Relaxed crystal structures

GaTiO3 (Cmcm), relaxed in r2SCAN+U:
{"group": "Cmcm", "cell": {"a": 3.245, "b": 5.534, "c": 11.897}, "sites": [["Ga", "4c", 0, 0.3236, 0.25], ["Ti", "4a", 0, 0, 0], ["O", "4c", 0, 0.9879, 0.25], ["O", "8f", 0, 0.3267, 0.0823]]}

GaTiO3 (P-31m), relaxed in r2SCAN+U:
{"group": "P-31m", "cell": {"a": 5.035, "c": 6.114}, "sites": [["Ga", "2e", 0, 0, 0.3035], ["Ti", "2c", "1/3", "2/3", 0], ["O", "6k", 0.3448, 0, 0.1719]]}

GaTiO3 (C2), relaxed in r2SCAN+U:
{"group": "C2", "cell": {"a": 8.987, "b": 5.034, "c": 5.399, "beta": 122.66}, "sites": [["Ga", "4c", 0.1076, 0, 0.3155], ["Ti", "4c", 0.1046, 0.5018, 0.8116], ["O", "2a", 0, 0.2798, 0], ["O", "2b", 0, 0.1882, 0.5], ["O", "4c", 0.1481, 0.8403, 0.9991], ["O", "4c", 0.1594, 0.6532, 0.5001]]}

GaTiO3 (C2/m), relaxed in r2SCAN+U:
{"group": "C2/m", "cell": {"a": 12.368, "b": 3.118, "c": 6.021, "beta": 103.86}, "sites": [["Ga", "4i", 0.0949, 0, 0.7955], ["Ti", "4i", 0.3446, 0, 0.6852], ["O", "4i", 0.1592, 0, 0.1003], ["O", "4i", 0.1746, 0, 0.5702], ["O", "4i", 0.4903, 0, 0.2582]]}

GaTiO3 (P21/c), relaxed in r2SCAN+U:
{"group": "P2_1/c", "cell": {"a": 8.858, "b": 5.477, "c": 5.137, "beta": 98.93}, "sites": [["Ga", "4e", 0.3701, 0.5794, 0.9495], ["Ti", "4e", 0.1369, 0.0924, 0.8981], ["O", "4e", 0.0121, 0.1472, 0.1868], ["O", "4e", 0.2421, 0.1306, 0.603], ["O", "4e", 0.2969, 0.6245, 0.5853]]}

GaO (Pbca), no spin, relaxed in r2SCAN+U:
{"group": "Pbca", "cell": {"a": 8.361, "b": 5.468, "c": 5.011}, "sites": [["Ga", "8c", 0.3643, 0.5677, 0.9614], ["O", "8c", 0.3033, 0.6247, 0.6042]]}

GaTiO3 (Pca21), relaxed in r2SCAN+U:
{"group": "Pca2_1", "cell": {"a": 5.468, "b": 35.073, "c": 5.113}, "sites": [["Ti", "4a", 0.5947, 0.0318, 0.8635], ["Ti", "4a", 0.4054, 0.0997, 0.1382], ["Ti", "4a", 0.9055, 0.1634, 0.1384], ["Ti", "4a", 0.0933, 0.2315, 0.863], ["Ga", "4a", 0.5838, 0.2899, 0.8543], ["Ga", "4a", 0.4361, 0.3547, 0.9056], ["Ga", "4a", 0.9337, 0.4083, 0.9044], ["Ga", "4a", 0.0696, 0.4732, 0.8369], ["O", "4a", 0.613, 0.005, 0.5356], ["O", "4a", 0.6494, 0.0629, 0.1836], ["O", "4a", 0.3506, 0.0686, 0.8182], ["O", "4a", 0.3866, 0.1266, 0.466], ["O", "4a", 0.8869, 0.1365, 0.4663], ["O", "4a", 0.8493, 0.1946, 0.8186], ["O", "4a", 0.1466, 0.2004, 0.1852], ["O", "4a", 0.1297, 0.258, 0.5391], ["O", "4a", 0.6221, 0.2713, 0.5097], ["O", "4a", 0.3701, 0.3689, 0.2573], ["O", "4a", 0.8711, 0.394, 0.2555], ["O", "4a", 0.1274, 0.4881, 0.4863]]}

GaTiO3 (P21/m), relaxed in r2SCAN+U:
{"group": "P2_1/m", "cell": {"a": 3.739, "b": 8.834, "c": 9.201, "beta": 93.34}, "sites": [["Ga", "2e", 0.7669, 0.25, 0.0877], ["Ga", "2e", 0.7181, 0.25, 0.4048], ["Ti", "4f", 0.7667, 0.5819, 0.1294], ["O", "2e", 0.2574, 0.25, 0.0341], ["O", "4f", 0.2578, 0.5777, 0.0642], ["O", "4f", 0.7794, 0.4043, 0.2357], ["O", "2e", 0.7841, 0.75, 0.2461]]}

GaTiO3 (Pbca), relaxed in r2SCAN+U:
{"group": "Pbca", "cell": {"a": 17.286, "b": 5.523, "c": 5.013}, "sites": [["Ga", "8c", 0.4333, 0.5703, 0.9912], ["Ti", "8c", 0.3156, 0.084, 1.0059], ["O", "8c", 0.2558, 0.1268, 0.3402], ["O", "8c", 0.3732, 0.1472, 0.6874], ["O", "8c", 0.394, 0.6354, 0.6451]]}

GaTiO3 (Pnnm), relaxed in r2SCAN+U:
{"group": "Pnnm", "cell": {"a": 17.481, "b": 4.648, "c": 3.001}, "sites": [["Ga", "4g", 0.0666, 0.9279, 0], ["Ti", "4g", 0.1847, 0.4415, 0.5], ["O", "4g", 0.1009, 0.7254, 0.5], ["O", "4g", 0.1355, 0.2432, 0], ["O", "4g", 0.2335, 0.6418, 0]]}

GaO (Pnnm), no spin, relaxed in r2SCAN+U:
{"group": "Pnnm", "cell": {"a": 8.338, "b": 4.617, "c": 3.075}, "sites": [["Ga", "4g", 0.138, 0.9166, 0], ["O", "4g", 0.2015, 0.7099, 0.5]]}

GaTiO3 (C2/m), relaxed in r2SCAN+U:
{"group": "C2/m", "cell": {"a": 14.412, "b": 3.003, "c": 6.573, "beta": 96.47}, "sites": [["Ga", "4i", 0.9858, 0, 0.1779], ["Ti", "4i", 0.6603, 0, 0.5189], ["O", "4i", 0.4242, 0, 0.2698], ["O", "4i", 0.095, 0, 0.367], ["O", "4i", 0.2314, 0, 0.6454]]}

GaTiO3 (Pbam), relaxed in r2SCAN+U:
{"group": "Pbam", "cell": {"a": 9.917, "b": 14.458, "c": 3}, "sites": [["Ga", "4g", 0.0059, 0.1244, 0], ["Ga", "4g", 0.1915, 0.3139, 0], ["Ti", "4h", 0.0804, 0.664, 0.5], ["Ti", "4h", 0.2399, 0.5008, 0.5], ["O", "4g", 0.0118, 0.2525, 0], ["O", "4g", 0.1535, 0.5789, 0], ["O", "4g", 0.1725, 0.917, 0], ["O", "4h", 0.0889, 0.0809, 0.5], ["O", "4h", 0.1062, 0.39, 0.5], ["O", "4h", 0.228, 0.7496, 0.5]]}
